Relaxed structures from a DFT study of these cases:
- a C vacancy near the interface of SiO2 on the polar faces of 4H-SiC
- a C vacancy with 4 N in place of 4 Si beside it near the interface of SiO2 on the polar faces of 4H-SiC

They can include metastable forms and reference structures, such as a clean host or a free molecule. Learned potentials proposed many of the starting structures, and made any amorphous part.

A periodic cell (C90H8N4O63Si116, charge -1, net moment 3 μB), relaxed in r2SCAN:
281
Lattice="11.0972 0 0 -0.4268 11.089 0 -0.8096 0.6209 25.9901" pbc="T T T"
C 4.039 4.669 0.515
C 3.149 7.663 0.644
C 4.916 1.666 0.657
C 0.952 5.339 0.747
C 6.137 6.9 0.718
C 8.258 9.063 0.718
C 10.828 0.149 0.781
C 7.938 1.081 0.752
C 1.863 2.419 0.775
C 9.991 3.09 0.804
C 7.011 3.929 0.796
C 9.165 6.106 0.831
C 0.163 8.328 0.823
C 5.282 9.853 0.799
C 2.296 10.6 0.775
Si 3.605 2.932 1.249
Si 2.733 5.889 1.193
Si 5.714 5.167 1.316
Si 7.014 10.357 1.287
Si 1.436 0.701 1.402
Si 6.573 2.214 1.37
Si 0.584 3.617 1.407
Si 8.715 4.356 1.413
Si 7.833 7.358 1.375
Si 4.857 8.123 1.355
Si 1.876 8.858 1.366
Si 9.963 9.537 1.402
Si 4.012 11.081 1.383
Si 9.609 1.402 1.515
Si -0.245 6.623 1.458
C 2.729 5.882 3.146
C 3.595 2.937 3.175
C 5.701 5.151 3.214
C 4.858 8.113 3.236
C 7.016 10.346 3.2
C 1.441 0.71 3.279
C 9.572 1.423 3.348
C 6.566 2.191 3.253
C 0.594 3.648 3.282
C 8.71 4.394 3.284
C -0.243 6.612 3.308
C 7.853 7.356 3.256
C 1.885 8.847 3.252
C 9.977 9.56 3.282
C 4.011 11.079 3.258
Si 6.156 0.46 3.873
Si 3.158 1.224 3.88
Si 0.177 1.936 3.945
Si 8.269 2.667 3.915
Si 5.278 3.426 3.868
Si 2.318 4.162 3.856
Si 10.422 4.884 3.917
Si 7.41 5.631 3.881
Si 4.424 6.385 3.852
Si 1.477 7.113 3.878
Si 9.56 7.843 3.916
Si 6.571 8.612 3.866
Si 3.589 9.351 3.893
Si 0.597 10.068 3.907
Si 8.699 10.786 3.93
C 6.169 0.437 5.745
C 3.144 1.219 5.779
C 0.153 1.941 5.817
C 8.254 2.661 5.79
C 5.279 3.427 5.768
C 2.333 4.149 5.76
C 10.416 4.892 5.792
C 7.41 5.63 5.771
C 4.429 6.395 5.755
C 1.475 7.119 5.77
C 9.561 7.847 5.794
C 6.573 8.606 5.769
C 3.6 9.363 5.78
C 0.601 10.075 5.799
C 8.695 10.786 5.814
Si 1.448 0.727 6.415
Si 9.527 1.43 6.426
Si 6.515 2.161 6.396
Si 0.619 3.671 6.407
Si 8.696 4.386 6.388
Si 5.688 5.15 6.382
Si 2.739 5.876 6.41
Si -0.236 6.624 6.401
Si 7.842 7.361 6.395
Si 4.866 8.126 6.412
Si 1.906 8.851 6.413
Si 9.993 9.569 6.436
Si 4.029 11.12 6.41
Si 3.623 2.892 6.468
Si 6.989 10.313 6.457
C 5.123 1.426 8.055
N 3.417 3.083 8.234
C 1.468 0.782 8.293
C 9.506 1.421 8.303
C 6.443 2.048 8.325
C 0.599 3.676 8.286
C 8.674 4.357 8.255
C 5.643 5.112 8.265
C 2.733 5.893 8.308
C -0.232 6.64 8.269
C 7.834 7.353 8.267
C 4.876 8.126 8.307
C 1.94 8.884 8.29
C 10.006 9.581 8.313
C 4.128 11.177 8.345
C 6.986 10.308 8.386
Si 6.917 3.87 8.839
Si -0.263 0.233 8.931
Si 1.925 2.504 8.943
Si 9.999 3.129 8.866
Si 3.948 4.59 8.944
Si 1.021 5.401 8.927
Si 9.139 6.141 8.854
Si 6.128 6.849 8.927
Si 3.188 7.614 8.943
Si 2.315 10.644 8.904
Si 0.222 8.37 8.97
Si 8.287 9.069 8.955
Si 7.804 0.943 9.062
Si 5.277 9.837 9.082
N 7.048 4.094 10.536
N 2.02 10.577 10.592
C 10.026 3.112 10.717
C 9.184 6.138 10.697
C 1.041 5.376 10.824
C 6.143 6.781 10.811
C 3.239 7.56 10.819
C 0.268 8.351 10.832
C 8.296 9.042 10.838
C -0.691 11.34 10.808
C 2.043 2.54 10.883
C 3.941 4.437 10.886
C 7.816 0.946 11.02
C 5.267 9.788 11.019
Si 8.702 4.38 11.078
Si 1.492 0.727 11.339
Si 5.77 5.001 11.342
Si 0.597 3.663 11.449
Si -0.226 6.635 11.397
Si 7.876 7.278 11.412
Si 10.064 9.55 11.41
Si 9.583 1.451 11.504
N 3.389 3.08 11.532
Si 2.753 5.851 11.45
Si 4.912 8.02 11.544
Si 2.263 9.034 11.5
Si 7.012 10.242 11.542
C 6.871 1.725 11.846
C 4.061 10.082 11.941
C 8.706 4.29 12.802
C 3.546 2.904 13.113
C 1.502 0.629 13.178
C 5.845 4.989 13.205
C 6.672 2.016 13.28
C 2.793 5.831 13.345
C -0.271 6.515 13.301
C 7.919 7.222 13.315
C 1.918 8.778 13.331
C 10.043 9.541 13.287
C 4.101 10.811 13.298
C 0.56 3.61 13.383
C 7.067 10.198 13.408
C 9.62 1.428 13.465
C 4.963 7.946 13.488
Si 3.223 1.07 13.723
Si 5.343 3.291 13.724
Si 10.188 4.773 13.815
Si 7.638 5.388 13.794
Si 8.377 2.84 13.892
Si 4.573 6.194 13.907
Si 1.438 7.056 13.885
Si 9.621 7.79 13.858
Si 0.66 10.01 13.863
Si 0.276 1.851 13.963
Si 2.252 4.159 13.971
Si 6.691 8.45 14.027
Si 8.767 10.745 13.966
Si 5.756 11.401 13.96
Si 3.594 9.123 14.091
C 8.737 4.385 15.134
H 1.306 7.105 15.341
O 3.069 1.06 15.393
O 5.372 3.384 15.391
O 4.808 5.961 15.528
O 9.586 7.925 15.494
O 0.768 10.225 15.503
O 0.543 1.652 15.622
O 2.024 4.4 15.612
O 8.781 10.5 15.605
O 5.581 11.456 15.58
O 7.038 8.51 15.664
O 3.363 8.84 15.718
Si 1.691 0.556 16.131
H 8.741 4.433 16.219
Si 8.54 8.983 16.154
Si 5.172 4.641 16.401
Si 6.203 0.692 17.131
H 10.427 1.628 17.055
Si 2.438 4.999 17.066
O 2.521 6.612 17.128
Si 3.098 8.133 17.154
O 7.442 1.724 17.299
O 3.894 4.347 17.355
O 6.313 4.96 17.506
O 4.877 1.42 17.743
O 8.832 8.942 17.72
O 1.418 11.462 17.739
O 10.024 1.427 17.912
O 4.545 8.106 17.87
O 6.059 10.359 17.879
O 2.055 8.974 18.077
Si 8.628 2.086 18.341
O 1.531 4.463 18.302
O 8.796 3.707 18.463
O 9.005 6.433 18.659
Si 5.616 9.005 18.659
Si 8.457 7.942 18.923
Si 1.532 10.279 18.882
O 6.845 8.017 19.022
Si 5.902 4.921 19.114
Si 4.554 2.141 19.163
O 2.992 2.512 19.356
Si 8.73 5.018 19.417
O 5.469 3.413 19.468
H 4.874 5.891 19.474
O 0.097 10.078 19.607
Si 1.884 3.636 19.663
O 8.175 1.428 19.754
O 7.232 5.172 20.004
O 4.953 9.476 20.047
O 2.572 10.573 20.118
O 0.518 2.948 20.204
O 5.016 1.076 20.279
O 9.139 8.529 20.255
O 9.781 4.817 20.625
Si 4.104 10.685 20.674
Si -0.959 9.689 20.774
O 2.409 4.624 20.872
Si 8.661 1.13 21.26
Si -0.53 3.563 21.292
O 9.242 10.943 21.276
O 9.517 2.43 21.736
O 1.042 6.681 21.757
O -0.171 9.042 22.039
O 7.338 0.901 22.191
Si 1.634 5.226 22.173
O 4.511 10.637 22.246
O 0.388 4.2 22.491
Si 0.208 7.651 22.752
Si 5.606 11.523 23.069
O 9.964 6.838 23.215
O 2.515 5.486 23.508
O 5.191 1.581 23.809
O 1.155 7.93 24.041
O 8.819 4.506 24.117
O 9.737 2.075 24.341
O 4.142 3.732 24.252
O 5.052 6.037 24.319
O 3.924 8.236 24.29
O 6.66 8.284 24.297
O 6.151 10.693 24.331
O -0.021 11.293 24.348
O 2.61 1.625 24.381
O 2.352 10.154 24.35
O 8.695 10.414 24.35
Si 9.579 5.924 24.489
Si 3.665 5.2 24.621
Si 4.074 2.23 24.761
Si 5.301 7.554 24.843
Si 2.425 8.6 24.786
Si 7.304 9.706 24.859
Si 1.478 11.365 24.925
Si 9.611 11.67 24.91
Si 8.773 3.169 25.069
O 7.412 2.194 25.341
O -0.108 5.709 25.303
O 8.536 6.81 25.37
H 0.967 3.052 25.67
H 6.232 4.538 25.692
H -0.668 8.903 25.717
H 4.437 10.485 25.697

A periodic cell (C90H8N4O63Si116), relaxed in r2SCAN:
281
Lattice="11.0972 0 0 -0.4268 11.089 0 -0.8096 0.6209 25.9901" pbc="T T T"
C 4.038 4.662 0.522
C 3.146 7.655 0.649
C 4.915 1.658 0.662
C 6.135 6.892 0.725
C 8.255 9.056 0.724
C 10.826 0.142 0.787
C 7.936 1.073 0.759
C 1.861 2.412 0.782
C 9.988 3.082 0.811
C 7.009 3.922 0.804
C 0.95 5.331 0.754
C 9.163 6.098 0.837
C 0.161 8.32 0.83
C 5.28 9.845 0.805
C 2.293 10.593 0.781
Si 2.731 5.882 1.194
Si 3.604 2.924 1.25
Si 5.712 5.16 1.319
Si 7.011 10.35 1.289
Si 1.433 0.693 1.404
Si 6.571 2.206 1.373
Si 0.581 3.608 1.411
Si 8.713 4.349 1.416
Si 7.83 7.351 1.377
Si 4.854 8.115 1.357
Si 1.873 8.85 1.368
Si 9.959 9.531 1.404
Si 4.01 11.074 1.385
Si 9.607 1.394 1.52
Si -0.247 6.615 1.462
C 3.593 2.929 3.182
C 5.698 5.143 3.222
C 2.726 5.874 3.153
C 4.854 8.105 3.243
C 7.012 10.339 3.208
C 1.439 0.702 3.286
C 6.564 2.183 3.262
C 0.591 3.638 3.291
C 8.707 4.386 3.292
C -0.246 6.603 3.317
C 7.849 7.349 3.263
C 1.882 8.839 3.259
C 9.974 9.553 3.289
C 4.008 11.071 3.265
C 9.57 1.415 3.358
Si 6.152 0.453 3.874
Si 3.154 1.215 3.882
Si 8.267 2.66 3.919
Si 5.276 3.418 3.87
Si 2.315 4.154 3.856
Si 10.418 4.874 3.921
Si 7.407 5.624 3.883
Si 4.421 6.376 3.853
Si 1.473 7.105 3.879
Si 9.556 7.835 3.917
Si 6.567 8.604 3.866
Si 3.585 9.343 3.894
Si 0.594 10.06 3.909
Si 8.695 10.779 3.931
Si 0.175 1.926 3.952
C 6.164 0.432 5.754
C 3.141 1.211 5.788
C 0.153 1.927 5.834
C 8.252 2.653 5.801
C 5.276 3.419 5.778
C 2.328 4.141 5.764
C 10.412 4.88 5.801
C 7.406 5.623 5.781
C 4.425 6.386 5.762
C 1.471 7.111 5.778
C 9.556 7.839 5.8
C 6.567 8.598 5.774
C 3.594 9.356 5.787
C 0.597 10.067 5.808
C 8.69 10.779 5.822
Si 1.45 0.713 6.426
Si 9.524 1.421 6.433
Si 6.514 2.155 6.399
Si 0.617 3.66 6.409
Si 8.691 4.379 6.395
Si 5.687 5.142 6.388
Si 2.735 5.865 6.407
Si -0.242 6.613 6.397
Si 7.836 7.354 6.395
Si 4.86 8.117 6.407
Si 1.899 8.845 6.412
Si 9.987 9.562 6.431
Si 4.024 11.113 6.411
Si 3.616 2.888 6.465
Si 6.982 10.306 6.45
C 5.117 1.421 8.07
N 3.423 3.067 8.239
C 1.481 0.759 8.323
C 9.504 1.412 8.32
C 6.435 2.042 8.335
C 0.601 3.663 8.292
C 8.667 4.349 8.27
C 5.643 5.105 8.28
C 2.728 5.878 8.308
C -0.241 6.627 8.272
C 7.825 7.352 8.273
C 4.864 8.118 8.311
C 1.929 8.877 8.302
C 9.998 9.576 8.316
C 6.977 10.301 8.389
C 4.122 11.169 8.359
Si -0.259 0.227 8.936
Si 1.93 2.493 8.949
Si 9.999 3.124 8.873
Si 6.91 3.856 8.856
Si 3.947 4.579 8.946
Si 1.017 5.387 8.926
Si 9.127 6.135 8.854
Si 6.119 6.847 8.929
Si 3.174 7.597 8.931
Si 0.203 8.356 8.94
Si 8.28 9.069 8.947
Si 2.339 10.625 8.933
Si 7.795 0.938 9.065
Si 5.274 9.823 9.056
N 7.04 4.069 10.568
C 10.037 3.12 10.724
C 9.16 6.151 10.701
N 2.133 10.531 10.677
C 1.034 5.369 10.827
C 6.114 6.81 10.818
C 3.188 7.558 10.812
C 0.237 8.341 10.821
C 8.285 9.076 10.839
C -0.651 11.335 10.813
C 2.055 2.528 10.89
C 3.936 4.432 10.89
C 7.848 1.038 11.042
C 5.272 9.853 11.01
Si 8.701 4.381 11.09
Si 5.761 5.007 11.349
Si 1.529 0.71 11.354
Si -0.249 6.608 11.405
Si 7.852 7.296 11.421
Si 2.02 8.89 11.436
Si 10.045 9.57 11.418
Si 9.624 1.465 11.527
N 3.37 3.098 11.545
Si 0.602 3.653 11.457
Si 2.746 5.832 11.454
Si 4.836 8.046 11.541
Si 7.026 10.305 11.535
C 6.728 1.646 11.786
C 4.169 10.094 11.956
C 8.719 4.299 12.812
C 3.551 2.9 13.104
C 1.515 0.626 13.187
C 6.72 2.076 13.192
C 5.848 4.994 13.204
C 2.792 5.831 13.348
C -0.277 6.52 13.301
C 7.908 7.235 13.315
C 1.888 8.772 13.296
C 10.037 9.546 13.286
C 4.124 10.828 13.254
C 0.568 3.613 13.387
C 7.065 10.224 13.394
C 9.65 1.432 13.48
C 4.945 7.958 13.476
Si 3.228 1.074 13.719
Si 5.343 3.289 13.709
Si 10.194 4.779 13.828
Si 7.643 5.393 13.801
Si 6.201 0.362 13.92
Si 8.405 2.842 13.908
Si 4.575 6.196 13.907
Si 1.428 7.047 13.893
Si 9.611 7.794 13.86
Si 0.65 10.016 13.869
Si 0.299 1.857 13.979
Si 2.255 4.159 13.982
Si 6.683 8.467 14.023
Si 8.774 10.76 13.97
Si 3.56 9.112 14.051
C 8.752 4.407 15.144
H 1.293 7.121 15.345
O 3.103 1.024 15.381
O 5.387 3.395 15.373
O 6.038 0.471 15.526
O 4.827 5.974 15.52
O 9.577 7.933 15.491
O 0.77 10.223 15.502
O 0.588 1.663 15.628
O 2.02 4.407 15.614
O 8.778 10.509 15.6
O 7.03 8.533 15.652
O 3.338 8.861 15.676
Si 1.715 0.548 16.137
H 8.757 4.46 16.228
Si 8.536 8.994 16.156
Si 5.187 4.649 16.393
Si 6.221 0.735 17.105
H 10.46 1.67 17.078
Si 2.447 5.012 17.066
O 2.536 6.626 17.092
Si 3.099 8.15 17.128
O 7.466 1.749 17.29
O 3.903 4.354 17.335
O 6.327 4.966 17.494
O 4.893 1.449 17.722
O 8.845 8.957 17.715
O 1.438 11.461 17.739
O 4.555 8.137 17.817
O 6.062 10.375 17.799
O 10.041 1.438 17.918
O 2.056 8.98 18.056
Si 8.646 2.101 18.347
O 1.544 4.493 18.306
O 8.813 3.722 18.466
Si 5.628 9.031 18.611
O 9.016 6.448 18.655
Si 8.462 7.955 18.918
Si 1.539 10.275 18.886
O 6.847 8.034 18.976
Si 5.914 4.938 19.106
Si 4.559 2.161 19.15
O 2.996 2.528 19.333
Si 8.744 5.034 19.42
H 4.885 5.913 19.449
O 5.473 3.432 19.459
O 0.104 10.073 19.605
O 8.182 1.432 19.749
Si 1.891 3.652 19.664
O 7.242 5.192 19.996
O 4.976 9.511 19.997
O 2.583 10.566 20.113
O 0.521 2.966 20.196
O 5.014 1.093 20.262
O 9.125 8.549 20.253
O 9.789 4.834 20.631
Si 4.118 10.696 20.657
Si -0.957 9.695 20.776
O 2.421 4.629 20.877
Si 8.669 1.139 21.26
Si -0.524 3.575 21.292
O 9.256 10.958 21.277
O 9.52 2.443 21.73
O 1.046 6.683 21.761
O -0.174 9.037 22.037
O 7.345 0.907 22.191
Si 1.641 5.229 22.177
O 4.531 10.633 22.224
O 0.396 4.202 22.492
Si 0.206 7.649 22.755
Si 5.614 11.521 23.064
O 9.964 6.833 23.22
O 2.519 5.486 23.515
O 5.187 1.569 23.807
O 1.15 7.93 24.047
O 8.817 4.501 24.125
O 9.731 2.067 24.344
O 4.144 3.724 24.258
O 5.056 6.028 24.329
O 3.923 8.227 24.295
O 6.66 8.276 24.305
O 6.154 10.687 24.328
O 2.607 1.621 24.389
O 2.357 10.15 24.357
O 8.697 10.404 24.357
O -0.022 11.286 24.354
Si 9.579 5.919 24.493
Si 3.668 5.193 24.625
Si 4.074 2.221 24.761
Si 5.301 7.547 24.847
Si 2.424 8.595 24.788
Si 7.303 9.699 24.861
Si 1.478 11.359 24.928
Si 9.61 11.662 24.913
Si 8.77 3.162 25.072
O 7.408 2.187 25.349
O -0.109 5.699 25.311
O 8.538 6.806 25.378
H 0.965 3.044 25.677
H 6.23 4.53 25.7
H -0.671 8.895 25.725
H 4.436 10.477 25.702

A periodic cell (C90H8N4O63Si116), relaxed in r2SCAN:
281
Lattice="11.0972 0 0 -0.4268 11.089 0 -0.8096 0.6209 25.9901" pbc="T T T"
C 4.037 4.663 0.505
C 3.146 7.658 0.635
C 4.916 1.657 0.65
C 0.949 5.331 0.74
C 6.134 6.893 0.714
C 8.253 9.059 0.719
C 10.826 0.143 0.779
C 7.935 1.073 0.752
C 1.858 2.411 0.767
C 9.985 3.081 0.798
C 7.007 3.921 0.794
C 9.162 6.099 0.826
C 0.16 8.322 0.821
C 5.281 9.846 0.798
C 2.294 10.595 0.77
Si 3.602 2.925 1.23
Si 2.731 5.884 1.176
Si 5.711 5.16 1.306
Si 4.854 8.116 1.346
Si 7.01 10.352 1.286
Si 1.434 0.693 1.395
Si 6.57 2.206 1.364
Si 0.577 3.608 1.394
Si 8.712 4.349 1.405
Si 7.83 7.352 1.368
Si 1.873 8.852 1.356
Si 9.959 9.532 1.397
Si 4.011 11.074 1.375
Si 9.607 1.395 1.511
Si -0.248 6.616 1.45
C 2.726 5.879 3.134
C 3.588 2.933 3.16
C 5.699 5.143 3.21
C 4.854 8.106 3.233
C 1.882 8.841 3.248
C 7.009 10.342 3.21
C 1.44 0.703 3.279
C 9.57 1.416 3.349
C 6.562 2.184 3.254
C 0.585 3.638 3.274
C 8.706 4.387 3.281
C -0.246 6.604 3.305
C 7.849 7.349 3.254
C 9.974 9.554 3.282
C 4.008 11.073 3.258
Si 2.307 4.162 3.822
Si 4.422 6.376 3.841
Si 6.147 0.458 3.876
Si 3.157 1.221 3.867
Si 0.175 1.925 3.945
Si 8.267 2.661 3.909
Si 5.27 3.42 3.851
Si 10.416 4.875 3.909
Si 7.408 5.623 3.874
Si 1.474 7.107 3.867
Si 9.557 7.835 3.909
Si 6.567 8.604 3.86
Si 3.585 9.342 3.882
Si 0.595 10.061 3.901
Si 8.696 10.78 3.928
C 2.301 4.167 5.723
C 6.149 0.445 5.772
C 3.154 1.229 5.778
C 0.155 1.924 5.827
C 8.255 2.655 5.794
C 5.256 3.414 5.758
C 10.409 4.881 5.79
C 7.408 5.619 5.77
C 4.429 6.382 5.751
C 1.473 7.115 5.767
C 9.56 7.838 5.792
C 6.569 8.598 5.766
C 3.594 9.349 5.779
C 0.602 10.068 5.8
C 8.691 10.778 5.816
Si 1.459 0.711 6.424
Si 9.524 1.414 6.438
Si 6.528 2.172 6.376
Si 3.556 2.949 6.402
Si 0.607 3.66 6.399
Si 8.694 4.381 6.391
Si 5.691 5.134 6.381
Si 2.736 5.875 6.396
Si -0.238 6.613 6.391
Si 7.84 7.351 6.389
Si 4.868 8.109 6.404
Si 1.899 8.843 6.411
Si 9.992 9.56 6.428
Si 4.013 11.085 6.394
Si 6.987 10.302 6.455
N 3.452 3.043 8.171
C 1.509 0.739 8.319
C 9.502 1.395 8.323
C 6.416 2.05 8.286
C 0.62 3.648 8.279
C 8.686 4.338 8.264
C 5.67 5.076 8.271
C 2.746 5.86 8.295
C -0.223 6.619 8.263
C 7.841 7.335 8.264
C 4.881 8.102 8.303
C 1.949 8.868 8.299
C 10.015 9.564 8.311
C 4.142 11.186 8.319
C 7.002 10.27 8.376
Si 9.145 6.125 8.847
Si -0.249 0.216 8.931
C 5.497 1.089 8.902
Si 1.969 2.478 8.918
Si 10.016 3.108 8.866
Si 6.945 3.831 8.88
Si 3.97 4.543 8.915
Si 1.033 5.374 8.916
Si 6.137 6.828 8.92
Si 3.192 7.579 8.925
Si 0.222 8.349 8.939
Si 8.297 9.051 8.944
Si 2.376 10.606 8.957
Si 7.752 0.908 9.095
Si 5.292 9.824 9.059
N 7.062 4.063 10.578
C 10.065 3.127 10.714
C 9.18 6.149 10.691
N 2.146 10.529 10.691
C 1.052 5.363 10.815
C 6.132 6.791 10.809
C 3.204 7.536 10.804
C 0.256 8.34 10.818
C 8.284 9.069 10.834
C -0.645 11.331 10.808
C 2.082 2.517 10.872
C 3.958 4.41 10.871
C 7.879 1.04 11.043
C 5.245 9.822 10.998
Si 8.725 4.381 11.083
Si 5.782 4.993 11.345
Si 1.535 0.706 11.351
Si 0.629 3.649 11.443
Si 2.764 5.814 11.439
Si -0.228 6.606 11.395
Si 7.868 7.291 11.412
Si 2.06 8.886 11.448
Si 10.048 9.563 11.411
Si 9.643 1.482 11.512
N 3.405 3.071 11.53
Si 4.856 8.012 11.528
Si 6.989 10.308 11.528
C 6.781 1.44 11.926
C 4.123 10.071 11.934
C 8.751 4.309 12.803
C 3.575 2.88 13.096
C 1.519 0.618 13.182
C 6.772 2.072 13.234
C 5.866 4.973 13.203
C 4.105 10.804 13.23
C 2.808 5.813 13.334
C -0.26 6.516 13.291
C 7.92 7.226 13.306
C 1.894 8.754 13.303
C 10.043 9.54 13.278
C 0.588 3.603 13.376
C 7.068 10.2 13.386
C 9.657 1.431 13.471
C 4.953 7.941 13.466
Si 3.232 1.058 13.713
Si 5.365 3.267 13.719
Si 10.222 4.781 13.817
Si 7.664 5.389 13.792
Si 6.186 0.345 13.87
Si 8.436 2.864 13.897
Si 4.588 6.179 13.9
Si 1.442 7.031 13.886
Si 9.623 7.788 13.851
Si 0.655 10.004 13.863
Si 0.306 1.849 13.973
Si 2.275 4.143 13.972
Si 6.692 8.455 14.014
Si 8.771 10.751 13.959
Si 3.565 9.094 14.052
C 8.78 4.406 15.135
H 1.311 7.086 15.339
O 3.108 1.015 15.375
O 5.403 3.381 15.378
O 6.026 0.415 15.496
O 4.833 5.961 15.514
O 9.589 7.926 15.482
O 0.776 10.214 15.496
O 0.593 1.654 15.623
O 2.043 4.388 15.604
O 7.039 8.513 15.644
O 8.779 10.499 15.59
O 3.352 8.844 15.676
Si 1.72 0.539 16.131
Si 8.542 8.983 16.145
H 8.782 4.453 16.22
Si 5.199 4.641 16.391
Si 6.218 0.699 17.068
H 10.458 1.639 17.064
Si 2.458 4.994 17.058
O 2.538 6.608 17.09
Si 3.107 8.13 17.126
O 7.464 1.716 17.257
O 3.916 4.343 17.334
O 6.338 4.967 17.489
O 4.896 1.42 17.697
O 8.849 8.941 17.705
O 1.444 11.449 17.732
O 4.563 8.106 17.814
O 6.064 10.35 17.789
O 10.035 1.412 17.904
O 2.067 8.966 18.051
Si 8.637 2.075 18.321
O 1.553 4.466 18.293
O 8.806 3.697 18.44
O 9.019 6.424 18.633
Si 5.634 9.008 18.602
Si 8.47 7.932 18.903
Si 1.546 10.262 18.877
O 6.856 8.014 18.972
Si 4.577 2.135 19.126
Si 5.927 4.916 19.101
O 3.016 2.512 19.323
O 5.5 3.401 19.43
Si 8.751 5.009 19.396
H 4.892 5.88 19.459
O 0.109 10.059 19.591
O 8.174 1.415 19.729
Si 1.905 3.629 19.652
O 7.255 5.168 19.99
O 4.977 9.485 19.989
O 2.587 10.553 20.106
O 5.03 1.067 20.24
O 0.54 2.934 20.185
O 9.142 8.518 20.238
O 9.807 4.806 20.597
Si 4.125 10.677 20.643
Si -0.954 9.676 20.759
O 2.425 4.615 20.863
Si 8.667 1.12 21.237
Si -0.513 3.549 21.27
O 9.248 10.934 21.253
O 9.528 2.42 21.708
O 1.047 6.669 21.749
O -0.169 9.029 22.025
O 7.348 0.896 22.177
Si 1.641 5.214 22.161
O 4.535 10.621 22.212
O 0.398 4.184 22.474
Si 0.21 7.64 22.74
Si 5.615 11.514 23.049
O 9.966 6.828 23.207
O 2.519 5.471 23.499
O 5.186 1.563 23.788
O 1.156 7.922 24.032
O 8.811 4.5 24.115
O 9.726 2.066 24.333
O 4.159 3.724 24.251
O 5.055 6.032 24.315
O 3.925 8.232 24.284
O 6.662 8.277 24.298
O 2.353 10.151 24.344
O 6.153 10.689 24.32
O -0.022 11.291 24.344
O 2.609 1.624 24.378
O 8.698 10.403 24.351
Si 9.576 5.916 24.48
Si 3.671 5.191 24.609
Si 4.08 2.219 24.747
Si 5.301 7.549 24.836
Si 2.425 8.596 24.774
Si 7.302 9.701 24.854
Si 1.478 11.362 24.916
Si 9.609 11.664 24.903
Si 8.764 3.161 25.06
O 7.403 2.185 25.341
O -0.111 5.696 25.298
O 8.539 6.806 25.367
H 0.958 3.039 25.662
H 6.228 4.527 25.69
H -0.673 8.898 25.715
H 4.441 10.48 25.695
